Relaxed structures: P4/mbm Nb3B2(100) on Pm-3m LaMg(110)

6 cells of Nb3B2(100) on 6 of LaMg(110), with [001] along [1-11]; the film is strained by +4.5% and +4.4% in the plane and −1.7% along its normal. The learned potential PET-MAD placed the film on the substrate, for up to three pairs of terminations. DFT then relaxed up to 6 Å on each side of the interface, with the rest of the substrate held and the rest of the film rigid, and the same atoms of each slab alone.

The interface (48 B, 30 La, 30 Mg and 72 Nb atoms), relaxed in r2SCAN+rVV10:
180
Lattice="3.9634 5.6052 0 -15.8538 11.2103 0 0 0 38.4" pbc="T T F"
Mg -1.983 2.794 7.226
La -3.965 5.597 7.219
La -0.001 5.597 7.219
Mg -9.91 8.399 7.226
Mg -5.946 8.399 7.226
Mg -1.983 8.399 7.226
La -11.892 11.202 7.219
La -7.928 11.202 7.219
La -3.965 11.202 7.219
Mg -13.873 14.004 7.226
Mg -9.91 14.004 7.226
La -11.892 16.807 7.219
La -3.965 2.804 9.935
La -0.001 2.804 9.935
Mg -5.942 5.608 9.903
Mg -1.978 5.608 9.903
Mg 1.985 5.608 9.903
La -11.892 8.409 9.935
La -7.928 8.409 9.935
La -3.965 8.409 9.935
Mg -13.868 11.213 9.903
Mg -9.905 11.213 9.903
Mg -5.942 11.213 9.903
La -11.892 14.015 9.935
La 0 0 12.717
Mg -1.982 2.803 12.717
Mg 1.982 2.803 12.717
La -7.927 5.605 12.717
La -3.964 5.605 12.717
La 0 5.605 12.717
Mg -9.909 8.408 12.717
Mg -5.945 8.408 12.717
Mg -1.982 8.408 12.717
La -11.89 11.21 12.717
La -7.927 11.21 12.717
Mg -9.909 14.013 12.717
La -3.849 2.997 15.449
La -3.875 8.388 15.421
La -7.915 8.533 15.437
Mg 1.679 5.498 15.544
Mg -1.674 5.705 15.471
Mg -10.241 11.195 15.488
Mg -13.607 11.509 15.482
Mg -5.845 11.356 15.571
La -11.691 14.302 15.55
La -0.166 2.713 15.708
Mg -6.137 5.675 15.711
La -8.154 13.984 15.707
La -11.887 16.806 17.943
La -3.553 6.46 18.015
La -8.232 10.28 17.966
Mg 1.991 2.915 18.179
Mg -10.159 7.599 18.213
Mg -1.651 9.435 18.164
La 0.162 6.354 18.791
La -5.062 10.156 18.827
La -12.288 11.087 18.773
Mg -1.876 3.603 19.189
Mg -10.402 13.949 19.226
Mg -7.088 7.351 19.267
Nb 0.386 2.067 20.443
Nb -8.16 12.38 20.414
Nb 2.382 4.833 20.458
Nb -4.913 5.745 20.469
Nb -2.93 8.526 20.509
Nb -10.17 9.547 20.45
B -1.97 1.597 20.796
B 0.001 4.417 20.827
B -7.269 5.337 20.837
B -5.272 8.119 20.829
B -12.533 9.125 20.825
B -10.529 11.915 20.806
Nb -4.118 3.131 21.243
Nb -2.14 5.914 21.242
Nb -9.393 6.89 21.228
Nb -7.418 9.704 21.246
Nb -14.67 10.645 21.24
Nb -12.699 13.43 21.224
B -11.45 8.346 22.047
B -9.463 11.165 22.048
B -0.893 0.869 22.055
B 1.095 3.665 22.052
B -6.191 4.575 22.066
B -4.217 7.37 22.087
Nb 0.514 6.173 22.432
Nb -4.79 9.909 22.444
Nb -12.027 10.871 22.434
Nb -10.046 13.661 22.441
Nb -1.478 3.365 22.451
Nb -6.757 7.096 22.461
Nb -4.07 5.191 23.291
Nb -2.089 8.005 23.305
Nb -9.35 8.951 23.286
Nb -7.372 11.762 23.291
Nb -14.636 12.69 23.292
Nb -12.655 15.489 23.285
B -3.612 2.773 23.702
B -1.626 5.583 23.704
B -8.899 6.521 23.701
B -6.914 9.327 23.704
B -14.174 10.268 23.699
B -12.196 13.067 23.694
Nb -1.505 1.296 24.383
Nb 0.474 4.094 24.384
Nb -6.794 5.025 24.39
Nb -4.813 7.829 24.39
Nb -12.072 8.774 24.381
Nb -10.088 11.581 24.381
B -4.707 3.55 25.014
B -2.725 6.351 25.012
B -9.987 7.297 25.009
B -8.007 10.102 25.009
B -15.271 11.034 25.007
B -13.289 13.834 25.008
Nb -2.241 3.92 25.467
Nb -0.26 6.723 25.467
Nb -7.526 7.657 25.467
Nb -5.544 10.46 25.467
Nb -12.811 11.394 25.467
Nb -10.829 14.196 25.467
Nb 0.402 2.048 26.335
Nb 2.384 4.851 26.335
Nb -4.883 5.785 26.335
Nb -2.901 8.588 26.335
Nb -10.167 9.522 26.335
Nb -8.185 12.324 26.335
B -2.069 1.693 26.768
B -0.087 4.495 26.768
B -7.354 5.429 26.768
B -5.372 8.232 26.768
B -12.638 9.166 26.768
B -10.657 11.969 26.768
Nb -4.161 3.176 27.411
Nb -2.179 5.979 27.411
Nb -9.445 6.913 27.411
Nb -7.464 9.716 27.411
Nb -14.73 10.65 27.411
Nb -12.748 13.452 27.411
B -0.978 0.923 28.085
B 1.003 3.726 28.085
B -6.263 4.66 28.085
B -4.281 7.463 28.085
B -11.548 8.397 28.085
B -9.566 11.2 28.085
Nb -1.449 3.358 28.513
Nb 0.533 6.161 28.513
Nb -6.733 7.095 28.513
Nb -4.752 9.898 28.513
Nb -12.018 10.832 28.513
Nb -10.036 13.634 28.513
Nb -4.089 5.226 29.349
Nb -2.107 8.029 29.349
Nb -9.374 8.963 29.349
Nb -7.392 11.766 29.349
Nb -14.658 12.7 29.349
Nb -12.677 15.502 29.349
B -3.524 2.723 29.713
B -1.542 5.526 29.713
B -8.809 6.46 29.713
B -6.827 9.263 29.713
B -14.093 10.197 29.713
B -12.111 12.999 29.713
Nb -1.523 1.307 30.559
Nb 0.459 4.11 30.559
Nb -6.808 5.044 30.559
Nb -4.826 7.846 30.559
Nb -12.092 8.78 30.559
Nb -10.11 11.583 30.559
B -4.569 3.466 30.907
B -2.587 6.268 30.907
B -9.854 7.202 30.907
B -7.872 10.005 30.907
B -15.139 10.939 30.907
B -13.157 13.742 30.907
Nb -2.347 3.995 31.339
Nb -0.365 6.798 31.339
Nb -7.631 7.732 31.339
Nb -5.65 10.535 31.339
Nb -12.916 11.469 31.339
Nb -10.934 14.271 31.339

The strained slab of P4/mbm Nb3B2(100) alone (48 B and 72 Nb atoms), relaxed in r2SCAN+rVV10:
120
Lattice="3.9634 5.6052 0 -15.8538 11.2103 0 0 0 24" pbc="T T F"
Nb 0.376 2.117 6.557
Nb 2.358 4.919 6.557
Nb -4.909 5.854 6.557
Nb -2.927 8.656 6.557
Nb -10.193 9.59 6.557
Nb -8.211 12.393 6.557
B -1.83 1.575 6.997
B 0.152 4.377 6.997
B -7.115 5.312 6.997
B -5.133 8.114 6.997
B -12.399 9.048 6.997
B -10.418 11.851 6.997
Nb -4.032 3.132 7.339
Nb -2.051 5.935 7.339
Nb -9.317 6.869 7.339
Nb -7.335 9.671 7.339
Nb -14.601 10.606 7.339
Nb -12.62 13.408 7.339
B -0.757 0.816 8.185
B 1.225 3.618 8.185
B -6.042 4.553 8.185
B -4.06 7.355 8.185
B -11.326 8.29 8.185
B -9.345 11.092 8.185
Nb -1.413 3.382 8.545
Nb 0.568 6.185 8.545
Nb -6.698 7.119 8.545
Nb -4.716 9.922 8.545
Nb -11.983 10.856 8.545
Nb -10.001 13.658 8.545
Nb -4.011 5.218 9.389
Nb -2.029 8.021 9.389
Nb -9.295 8.955 9.389
Nb -7.313 11.758 9.389
Nb -14.58 12.692 9.389
Nb -12.598 15.495 9.389
B -3.573 2.807 9.795
B -1.591 5.61 9.795
B -8.857 6.544 9.795
B -6.875 9.346 9.795
B -14.142 10.281 9.795
B -12.16 13.083 9.795
Nb -1.462 1.314 10.484
Nb 0.519 4.117 10.484
Nb -6.747 5.051 10.484
Nb -4.765 7.854 10.484
Nb -12.032 8.788 10.484
Nb -10.05 11.591 10.484
B -4.652 3.57 11.115
B -2.671 6.373 11.115
B -9.937 7.307 11.115
B -7.955 10.11 11.115
B -15.222 11.044 11.115
B -13.24 13.846 11.115
Nb -2.191 3.933 11.566
Nb -0.209 6.735 11.566
Nb -7.476 7.67 11.566
Nb -5.494 10.472 11.566
Nb -12.76 11.406 11.566
Nb -10.779 14.209 11.566
Nb 0.452 2.061 12.434
Nb 2.434 4.863 12.434
Nb -4.832 5.798 12.434
Nb -2.85 8.6 12.434
Nb -10.117 9.534 12.434
Nb -8.135 12.337 12.434
B -2.019 1.705 12.868
B -0.037 4.508 12.868
B -7.303 5.442 12.868
B -5.322 8.245 12.868
B -12.588 9.179 12.868
B -10.606 11.981 12.868
Nb -4.11 3.189 13.511
Nb -2.129 5.991 13.511
Nb -9.395 6.926 13.511
Nb -7.413 9.728 13.511
Nb -14.679 10.662 13.511
Nb -12.698 13.465 13.511
B -0.928 0.936 14.184
B 1.054 3.739 14.184
B -6.213 4.673 14.184
B -4.231 7.476 14.184
B -11.497 8.41 14.184
B -9.515 11.212 14.184
Nb -1.398 3.371 14.613
Nb 0.583 6.174 14.613
Nb -6.683 7.108 14.613
Nb -4.701 9.91 14.613
Nb -11.967 10.845 14.613
Nb -9.986 13.647 14.613
Nb -4.039 5.239 15.448
Nb -2.057 8.041 15.448
Nb -9.323 8.976 15.448
Nb -7.342 11.778 15.448
Nb -14.608 12.713 15.448
Nb -12.626 15.515 15.448
B -3.474 2.736 15.812
B -1.492 5.539 15.812
B -8.758 6.473 15.812
B -6.776 9.275 15.812
B -14.043 10.21 15.812
B -12.061 13.012 15.812
Nb -1.473 1.32 16.658
Nb 0.509 4.122 16.658
Nb -6.757 5.056 16.658
Nb -4.776 7.859 16.658
Nb -12.042 8.793 16.658
Nb -10.06 11.596 16.658
B -4.519 3.478 17.006
B -2.537 6.281 17.006
B -9.804 7.215 17.006
B -7.822 10.018 17.006
B -15.088 10.952 17.006
B -13.106 13.754 17.006
Nb -2.296 4.008 17.438
Nb -0.315 6.811 17.438
Nb -7.581 7.745 17.438
Nb -5.599 10.547 17.438
Nb -12.866 11.482 17.438
Nb -10.884 14.284 17.438

The interface (48 B, 30 La, 30 Mg and 72 Nb atoms), relaxed in r2SCAN+rVV10:
180
Lattice="3.9634 5.6052 0 -15.8538 11.2103 0 0 0 38.4" pbc="T T F"
Mg -1.983 2.794 7.17
La -3.965 5.597 7.163
La -0.001 5.597 7.163
Mg -9.91 8.399 7.17
Mg -5.946 8.399 7.17
Mg -1.983 8.399 7.17
La -11.892 11.202 7.163
La -7.928 11.202 7.163
La -3.965 11.202 7.163
Mg -13.873 14.004 7.17
Mg -9.91 14.004 7.17
La -11.892 16.807 7.163
Mg -5.942 5.608 9.847
Mg -1.978 5.608 9.847
Mg 1.985 5.608 9.847
Mg -13.868 11.213 9.847
Mg -9.905 11.213 9.847
Mg -5.942 11.213 9.847
La -3.965 2.804 9.879
La -0.001 2.804 9.879
La -11.892 8.409 9.879
La -7.928 8.409 9.879
La -3.965 8.409 9.879
La -11.892 14.015 9.879
La 0 0 12.662
Mg -1.982 2.803 12.662
Mg 1.982 2.803 12.662
La -7.927 5.605 12.662
La -3.964 5.605 12.662
La 0 5.605 12.662
Mg -9.909 8.408 12.662
Mg -5.945 8.408 12.662
Mg -1.982 8.408 12.662
La -11.89 11.21 12.662
La -7.927 11.21 12.662
Mg -9.909 14.013 12.662
La -0.022 8.228 15.295
Mg -14.003 11.259 15.345
La 0.136 2.994 15.386
Mg 2.273 5.721 15.413
La -11.817 8.571 15.431
Mg -6.254 11.134 15.366
Mg -9.725 11.368 15.386
Mg -5.849 5.664 15.508
La -3.96 8.485 15.456
La -8.123 8.304 15.593
La -11.888 14.055 15.651
Mg -2.291 5.507 15.796
La 0.32 6.447 17.995
La -4.345 10.548 17.979
La -11.842 11.245 17.976
Mg -1.297 3.5 18.303
Mg -6.103 7.515 18.28
Mg -9.623 13.89 18.307
La 0.204 0.465 18.505
La -8.189 10.839 18.533
La -4.802 4.369 18.582
Mg 1.922 3.493 18.93
Mg -3.15 7.379 19.023
Mg -10.449 8.218 18.956
B -2.157 2.198 20.11
B -7.293 6.061 20.131
B -5.356 8.874 20.133
B -12.691 9.75 20.13
B -10.648 12.518 20.102
B -0.167 4.998 20.16
Nb -2.594 4.746 20.535
Nb -7.837 8.444 20.482
Nb -5.825 11.258 20.539
Nb -13.132 12.148 20.528
Nb -11.204 14.956 20.481
Nb -0.583 7.459 20.569
Nb 0.002 2.823 21.177
Nb 2.003 5.613 21.168
Nb -5.201 6.613 21.194
Nb -3.239 9.421 21.208
Nb -10.507 10.309 21.177
Nb -8.534 13.128 21.181
B -8.067 10.671 21.626
B -15.355 11.583 21.616
B -4.755 4.159 21.658
B -2.772 6.97 21.696
B -10.034 7.887 21.669
B -13.364 14.398 21.664
Nb -7.964 6.441 22.34
Nb -11.282 12.956 22.323
Nb -2.691 2.685 22.351
Nb -0.724 5.471 22.366
Nb -5.993 9.232 22.357
Nb -13.276 10.141 22.353
B -0.611 1.179 22.89
B 1.37 3.983 22.903
B -5.872 4.963 22.905
B -3.893 7.767 22.924
B -11.165 8.68 22.907
B -9.185 11.479 22.89
Nb -3.436 5.315 23.444
Nb -1.443 8.123 23.439
Nb -8.709 9.05 23.426
Nb -6.738 11.846 23.422
Nb -14.012 12.765 23.414
Nb -12.027 15.576 23.421
Nb -9.341 13.688 24.245
Nb -0.758 3.404 24.252
Nb 1.23 6.209 24.25
Nb -6.033 7.161 24.252
Nb -4.059 9.958 24.26
Nb -11.325 10.882 24.251
B -3.248 3.074 24.725
B -1.265 5.879 24.733
B -8.535 6.812 24.722
B -6.554 9.618 24.726
B -13.822 10.547 24.722
B -11.84 13.343 24.716
Nb -0.049 0.812 25.35
Nb 1.933 3.614 25.35
Nb -5.334 4.549 25.35
Nb -3.352 7.351 25.35
Nb -10.618 8.285 25.35
Nb -8.637 11.088 25.35
B -2.146 2.298 26
B -0.164 5.1 26
B -7.43 6.035 26
B -5.449 8.837 26
B -12.715 9.771 26
B -10.733 12.574 26
Nb -2.635 4.739 26.425
Nb -0.653 7.542 26.425
Nb -7.919 8.476 26.425
Nb -5.938 11.278 26.425
Nb -13.204 12.213 26.425
Nb -11.222 15.015 26.425
Nb 0.008 2.873 27.305
Nb 1.99 5.675 27.305
Nb -5.277 6.609 27.305
Nb -3.295 9.412 27.305
Nb -10.561 10.346 27.305
Nb -8.579 13.149 27.305
B -4.808 4.174 27.701
B -2.826 6.976 27.701
B -10.092 7.911 27.701
B -8.111 10.713 27.701
B -15.377 11.647 27.701
B -13.395 14.45 27.701
Nb -2.673 2.666 28.424
Nb -0.691 5.468 28.424
Nb -7.957 6.403 28.424
Nb -5.976 9.205 28.424
Nb -13.242 10.139 28.424
Nb -11.26 12.942 28.424
B -0.63 1.22 29.067
B 1.352 4.023 29.067
B -5.914 4.957 29.067
B -3.933 7.76 29.067
B -11.199 8.694 29.067
B -9.217 11.496 29.067
Nb -3.468 5.33 29.451
Nb -1.487 8.132 29.451
Nb -8.753 9.066 29.451
Nb -6.771 11.869 29.451
Nb -14.038 12.803 29.451
Nb -12.056 15.606 29.451
Nb -0.772 3.422 30.277
Nb 1.21 6.225 30.277
Nb -6.056 7.159 30.277
Nb -4.075 9.962 30.277
Nb -11.341 10.896 30.277
Nb -9.359 13.698 30.277
B -3.433 3.201 30.561
B -1.451 6.003 30.561
B -8.717 6.938 30.561
B -6.736 9.74 30.561
B -14.002 10.674 30.561
B -12.02 13.477 30.561
Nb 0.037 0.745 31.328
Nb 2.018 3.547 31.328
Nb -5.248 4.481 31.328
Nb -3.266 7.284 31.328
Nb -10.533 8.218 31.328
Nb -8.551 11.021 31.328

The strained slab of P4/mbm Nb3B2(100) alone (48 B and 72 Nb atoms), relaxed in r2SCAN+rVV10:
120
Lattice="3.9634 5.6052 0 -15.8538 11.2103 0 0 0 25.6" pbc="T T F"
B -2.146 2.287 7.227
B -0.164 5.09 7.227
B -7.431 6.024 7.227
B -5.449 8.827 7.227
B -12.715 9.761 7.227
B -10.733 12.564 7.227
Nb -2.465 4.615 7.457
Nb -0.484 7.418 7.457
Nb -7.75 8.352 7.457
Nb -5.768 11.155 7.457
Nb -13.034 12.089 7.457
Nb -11.053 14.892 7.457
Nb 0.026 2.854 8.182
Nb 2.008 5.657 8.182
Nb -5.259 6.591 8.182
Nb -3.277 9.393 8.182
Nb -10.543 10.328 8.182
Nb -8.561 13.13 8.182
B -4.745 4.126 8.655
B -2.763 6.928 8.655
B -10.03 7.862 8.655
B -8.048 10.665 8.655
B -15.314 11.599 8.655
B -13.333 14.402 8.655
Nb -2.702 2.681 9.38
Nb -0.72 5.483 9.38
Nb -7.986 6.418 9.38
Nb -6.005 9.22 9.38
Nb -13.271 10.154 9.38
Nb -11.289 12.957 9.38
B -0.606 1.199 9.892
B 1.376 4.002 9.892
B -5.891 4.936 9.892
B -3.909 7.738 9.892
B -11.175 8.672 9.892
B -9.193 11.475 9.892
Nb -3.45 5.312 10.412
Nb -1.468 8.114 10.412
Nb -8.735 9.048 10.412
Nb -6.753 11.851 10.412
Nb -14.019 12.785 10.412
Nb -12.037 15.588 10.412
Nb -0.753 3.405 11.266
Nb 1.229 6.208 11.266
Nb -6.038 7.142 11.266
Nb -4.056 9.945 11.266
Nb -11.322 10.879 11.266
Nb -9.341 13.681 11.266
B -3.257 3.073 11.744
B -1.275 5.875 11.743
B -8.542 6.809 11.743
B -6.56 9.612 11.743
B -13.826 10.546 11.743
B -11.845 13.349 11.743
Nb -0.054 0.808 12.363
Nb 1.928 3.611 12.363
Nb -5.338 4.545 12.363
Nb -3.356 7.348 12.363
Nb -10.623 8.282 12.363
Nb -8.641 11.084 12.363
B -2.15 2.294 13.013
B -0.168 5.097 13.013
B -7.435 6.031 13.013
B -5.453 8.834 13.013
B -12.719 9.768 13.013
B -10.738 12.57 13.013
Nb -2.639 4.735 13.438
Nb -0.657 7.538 13.438
Nb -7.924 8.472 13.438
Nb -5.942 11.275 13.438
Nb -13.208 12.209 13.438
Nb -11.227 15.011 13.438
Nb 0.003 2.869 14.317
Nb 1.985 5.672 14.317
Nb -5.281 6.606 14.317
Nb -3.299 9.409 14.317
Nb -10.566 10.343 14.317
Nb -8.584 13.145 14.317
B -4.812 4.17 14.714
B -2.831 6.973 14.714
B -10.097 7.907 14.714
B -8.115 10.71 14.714
B -15.382 11.644 14.714
B -13.4 14.446 14.714
Nb -2.677 2.662 15.437
Nb -0.695 5.465 15.437
Nb -7.962 6.399 15.437
Nb -5.98 9.202 15.437
Nb -13.246 10.136 15.437
Nb -11.265 12.938 15.437
B -0.634 1.217 16.08
B 1.347 4.019 16.08
B -5.919 4.953 16.08
B -3.937 7.756 16.08
B -11.203 8.69 16.08
B -9.222 11.493 16.08
Nb -3.473 5.326 16.463
Nb -1.491 8.129 16.463
Nb -8.758 9.063 16.463
Nb -6.776 11.865 16.463
Nb -14.042 12.8 16.463
Nb -12.06 15.602 16.463
Nb -0.776 3.419 17.29
Nb 1.205 6.221 17.29
Nb -6.061 7.155 17.29
Nb -4.079 9.958 17.29
Nb -11.346 10.892 17.29
Nb -9.364 13.695 17.29
B -3.437 3.197 17.573
B -1.456 6 17.573
B -8.722 6.934 17.573
B -6.74 9.737 17.573
B -14.007 10.671 17.573
B -12.025 13.473 17.573
Nb 0.032 0.741 18.341
Nb 2.014 3.544 18.341
Nb -5.253 4.478 18.341
Nb -3.271 7.28 18.341
Nb -10.537 8.214 18.341
Nb -8.555 11.017 18.341

The interface (48 B, 30 La, 30 Mg and 72 Nb atoms), relaxed in r2SCAN+rVV10:
180
Lattice="3.9634 5.6052 0 -15.8538 11.2103 0 0 0 38.4" pbc="T T F"
Mg -1.983 2.794 7.304
La -3.965 5.597 7.297
La -0.001 5.597 7.297
Mg -9.91 8.399 7.304
Mg -5.946 8.399 7.304
Mg -1.983 8.399 7.304
La -11.892 11.202 7.297
La -7.928 11.202 7.297
La -3.965 11.202 7.297
Mg -13.873 14.004 7.304
Mg -9.91 14.004 7.304
La -11.892 16.807 7.297
La -3.965 2.804 10.013
La -0.001 2.804 10.013
Mg -5.942 5.608 9.981
Mg -1.978 5.608 9.981
Mg 1.985 5.608 9.981
La -11.892 8.409 10.013
La -7.928 8.409 10.013
La -3.965 8.409 10.013
Mg -13.868 11.213 9.981
Mg -9.905 11.213 9.981
Mg -5.942 11.213 9.981
La -11.892 14.015 10.013
La 0 0 12.796
Mg -1.982 2.803 12.796
Mg 1.982 2.803 12.796
La -7.927 5.605 12.796
La -3.964 5.605 12.796
La 0 5.605 12.796
Mg -9.909 8.408 12.796
Mg -5.945 8.408 12.796
Mg -1.982 8.408 12.796
La -11.89 11.21 12.796
La -7.927 11.21 12.796
Mg -9.909 14.013 12.796
La 0.068 3.018 15.519
Mg 2.19 5.819 15.455
La -11.755 8.651 15.477
La -3.843 8.709 15.499
Mg -14.124 11.126 15.532
Mg -9.741 11.469 15.485
Mg -2.09 5.726 15.572
Mg -5.665 5.88 15.572
La -8.291 8.177 15.617
La -12.084 13.945 15.727
Mg -6.506 11.05 15.791
La -3.953 2.892 16.07
La -8.03 5.987 17.845
Mg -6.057 8.606 17.926
La -11.919 10.991 18.104
Mg -9.666 13.764 18.082
La 0.315 5.623 18.177
La -12.084 16.387 18.405
Mg -1.241 2.51 18.5
La -8.788 10.476 18.532
La -3.877 6.373 18.57
Mg 1.599 2.635 18.898
Mg -6.873 13.213 18.926
Mg -1.95 9.245 18.953
Nb -3.086 3.952 19.951
Nb -1.098 6.713 20.001
Nb -8.135 7.65 19.97
Nb -6.179 10.497 20.034
Nb -13.642 11.294 20.034
Nb -11.629 13.99 20.035
B 0.266 1.459 20.688
B 2.26 4.286 20.687
B -10.154 9.07 20.723
B -4.943 5.182 20.793
B -2.975 7.997 20.792
B -8.153 11.844 20.798
Nb -0.325 4.046 21.117
Nb 1.676 6.857 21.114
Nb -8.88 14.322 21.128
Nb -5.547 7.823 21.21
Nb -3.598 10.651 21.176
Nb -10.867 11.527 21.162
Nb -8.13 9.667 21.939
Nb -13.476 13.35 21.947
Nb -11.512 16.134 21.943
Nb -2.903 5.878 21.976
Nb -0.905 8.671 21.965
Nb -6.154 12.477 21.95
B -2.432 3.454 22.332
B -0.446 6.239 22.36
B -7.693 7.218 22.381
B -5.706 10.03 22.395
B -13.004 10.912 22.375
B -11.014 13.73 22.379
Nb -0.377 1.986 22.973
Nb 1.601 4.784 22.977
Nb -5.644 5.747 23
Nb -3.665 8.546 23
Nb -10.925 9.477 22.982
Nb -8.933 12.291 23.003
B -3.531 4.231 23.688
B -1.544 7.025 23.689
B -8.795 8.005 23.682
B -6.817 10.81 23.689
B -14.115 11.693 23.675
B -12.129 14.505 23.684
Nb -1.071 4.588 24.135
Nb 0.918 7.398 24.135
Nb -6.347 8.354 24.145
Nb -4.369 11.16 24.147
Nb -11.641 12.074 24.138
Nb -9.661 14.871 24.134
Nb 1.572 2.725 24.966
Nb 3.558 5.529 24.965
Nb -3.703 6.465 24.979
Nb -1.725 9.268 24.971
Nb -8.986 10.213 24.969
Nb -7.002 13.015 24.974
B -0.878 2.36 25.419
B 1.104 5.163 25.419
B -6.162 6.097 25.419
B -4.181 8.899 25.419
B -11.447 9.834 25.419
B -9.465 12.636 25.419
Nb -2.971 3.85 26.07
Nb -0.989 6.652 26.07
Nb -8.256 7.587 26.07
Nb -6.274 10.389 26.07
Nb -13.54 11.323 26.07
Nb -11.559 14.126 26.07
B 0.229 1.586 26.677
B 2.211 4.388 26.677
B -5.056 5.323 26.677
B -3.074 8.125 26.677
B -10.34 9.059 26.677
B -8.358 11.862 26.677
Nb -0.296 4.056 27.153
Nb 1.686 6.859 27.153
Nb -5.581 7.793 27.153
Nb -3.599 10.596 27.153
Nb -10.865 11.53 27.153
Nb -8.884 14.333 27.153
Nb -2.886 5.888 28.01
Nb -0.904 8.691 28.01
Nb -8.17 9.625 28.01
Nb -6.189 12.428 28.01
Nb -13.455 13.362 28.01
Nb -11.473 16.165 28.01
B -2.431 3.463 28.5
B -0.449 6.266 28.5
B -7.715 7.2 28.5
B -5.733 10.003 28.5
B -13 10.937 28.5
B -11.018 13.739 28.5
Nb -0.335 1.982 29.041
Nb 1.647 4.784 29.041
Nb -5.62 5.718 29.041
Nb -3.638 8.521 29.041
Nb -10.904 9.455 29.041
Nb -8.923 12.258 29.041
B -3.558 4.261 29.745
B -1.576 7.064 29.745
B -8.842 7.998 29.745
B -6.86 10.8 29.745
B -14.127 11.735 29.745
B -12.145 14.537 29.745
Nb -1.079 4.611 30.235
Nb 0.903 7.413 30.235
Nb -6.364 8.348 30.235
Nb -4.382 11.15 30.235
Nb -11.648 12.084 30.235
Nb -9.666 14.887 30.235
Nb 1.435 2.829 30.958
Nb 3.417 5.631 30.958
Nb -3.85 6.566 30.958
Nb -1.868 9.368 30.958
Nb -9.134 10.302 30.958
Nb -7.153 13.105 30.958
B -0.871 2.362 31.172
B 1.111 5.164 31.172
B -6.156 6.099 31.172
B -4.174 8.901 31.172
B -11.44 9.835 31.172
B -9.459 12.638 31.172

The strained slab of P4/mbm Nb3B2(100) alone (48 B and 72 Nb atoms), relaxed in r2SCAN+rVV10:
120
Lattice="3.9634 5.6052 0 -15.8538 11.2103 0 0 0 25.6" pbc="T T F"
Nb -3.04 3.903 7.26
Nb -1.058 6.705 7.26
Nb -8.325 7.639 7.26
Nb -6.343 10.442 7.26
Nb -13.609 11.376 7.26
Nb -11.627 14.179 7.26
B 0.387 1.479 8.018
B 2.369 4.282 8.018
B -4.897 5.216 8.018
B -2.915 8.018 8.018
B -10.182 8.953 8.018
B -8.2 11.755 8.018
Nb -0.279 4.053 8.319
Nb 1.703 6.855 8.319
Nb -5.564 7.789 8.319
Nb -3.582 10.592 8.319
Nb -10.848 11.526 8.319
Nb -8.867 14.329 8.319
Nb -2.867 5.882 9.112
Nb -0.885 8.685 9.112
Nb -8.152 9.619 9.112
Nb -6.17 12.422 9.112
Nb -13.436 13.356 9.112
Nb -11.454 16.158 9.112
B -2.418 3.463 9.517
B -0.436 6.266 9.517
B -7.703 7.2 9.517
B -5.721 10.002 9.517
B -12.987 10.937 9.517
B -11.005 13.739 9.517
Nb -0.379 2.021 10.15
Nb 1.602 4.824 10.15
Nb -5.664 5.758 10.15
Nb -3.682 8.56 10.15
Nb -10.948 9.495 10.15
Nb -8.967 12.297 10.15
B -3.535 4.253 10.883
B -1.554 7.056 10.883
B -8.82 7.99 10.883
B -6.838 10.792 10.883
B -14.105 11.727 10.883
B -12.123 14.529 10.883
Nb -1.086 4.623 11.316
Nb 0.896 7.426 11.316
Nb -6.37 8.36 11.316
Nb -4.388 11.162 11.316
Nb -11.655 12.097 11.316
Nb -9.673 14.899 11.316
Nb 1.575 2.741 12.137
Nb 3.557 5.544 12.137
Nb -3.709 6.478 12.137
Nb -1.727 9.28 12.137
Nb -8.994 10.215 12.137
Nb -7.012 13.017 12.137
B -0.881 2.37 12.593
B 1.101 5.172 12.593
B -6.165 6.106 12.593
B -4.184 8.909 12.593
B -11.45 9.843 12.593
B -9.468 12.646 12.593
Nb -2.974 3.86 13.244
Nb -0.992 6.662 13.244
Nb -8.259 7.596 13.244
Nb -6.277 10.399 13.244
Nb -13.543 11.333 13.244
Nb -11.562 14.136 13.244
B 0.226 1.595 13.851
B 2.208 4.398 13.851
B -5.059 5.332 13.851
B -3.077 8.135 13.851
B -10.343 9.069 13.851
B -8.362 11.872 13.851
Nb -0.299 4.066 14.327
Nb 1.682 6.869 14.327
Nb -5.584 7.803 14.327
Nb -3.602 10.606 14.327
Nb -10.868 11.54 14.327
Nb -8.887 14.342 14.327
Nb -2.889 5.898 15.184
Nb -0.907 8.701 15.184
Nb -8.173 9.635 15.184
Nb -6.192 12.438 15.184
Nb -13.458 13.372 15.184
Nb -11.476 16.174 15.184
B -2.434 3.473 15.674
B -0.452 6.276 15.674
B -7.718 7.21 15.674
B -5.737 10.012 15.674
B -13.003 10.947 15.674
B -11.021 13.749 15.674
Nb -0.338 1.991 16.215
Nb 1.644 4.794 16.215
Nb -5.623 5.728 16.215
Nb -3.641 8.531 16.215
Nb -10.907 9.465 16.215
Nb -8.926 12.268 16.215
B -3.561 4.271 16.919
B -1.579 7.073 16.919
B -8.845 8.008 16.919
B -6.864 10.81 16.919
B -14.13 11.744 16.919
B -12.148 14.547 16.919
Nb -1.082 4.62 17.409
Nb 0.9 7.423 17.409
Nb -6.367 8.357 17.409
Nb -4.385 11.16 17.409
Nb -11.651 12.094 17.409
Nb -9.669 14.896 17.409
Nb 1.432 2.838 18.131
Nb 3.413 5.641 18.131
Nb -3.853 6.575 18.131
Nb -1.871 9.378 18.131
Nb -9.137 10.312 18.131
Nb -7.156 13.115 18.131
B -0.874 2.372 18.346
B 1.108 5.174 18.346
B -6.159 6.108 18.346
B -4.177 8.911 18.346
B -11.443 9.845 18.346
B -9.462 12.648 18.346
